Relaxed crystal structures

In5Se5Br (Pmn21), relaxed in r2SCAN+rVV10:
{"group": "Pmn2_1", "cell": {"a": 4.102, "b": 9.348, "c": 15.375}, "sites": [["In", "2a", 0, 0.0232, 0], ["In", "2a", 0, 0.3084, 0.0482], ["In", "2a", 0, 0.3922, 0.6513], ["In", "2a", 0, 0.645, 0.8541], ["In", "2a", 0, 0.8965, 0.2702], ["Se", "2a", 0, 0.0753, 0.4061], ["Se", "2a", 0, 0.2742, 0.8152], ["Se", "2a", 0, 0.4283, 0.2053], ["Se", "2a", 0, 0.5303, 0.4946], ["Se", "2a", 0, 0.7955, 0.1057], ["Br", "2a", 0, 0.9067, 0.7036]]}

In5Se5Br (P21/m), no spin, relaxed in r2SCAN+rVV10:
{"group": "P2_1/m", "cell": {"a": 9.285, "b": 4.123, "c": 15.398, "beta": 92.24}, "sites": [["In", "2e", 0.0411, 0.25, 0.1484], ["In", "2e", 0.1329, 0.25, 0.5623], ["In", "2e", 0.3783, 0.25, 0.3403], ["In", "2e", 0.6608, 0.25, 0.9464], ["In", "2e", 0.7641, 0.25, 0.2091], ["Se", "2e", 0.0373, 0.25, 0.3947], ["Se", "2e", 0.164, 0.25, 0.9964], ["Se", "2e", 0.3234, 0.25, 0.6959], ["Se", "2e", 0.5295, 0.25, 0.1037], ["Se", "2e", 0.7959, 0.25, 0.7913], ["Br", "2e", 0.6659, 0.25, 0.5018]]}
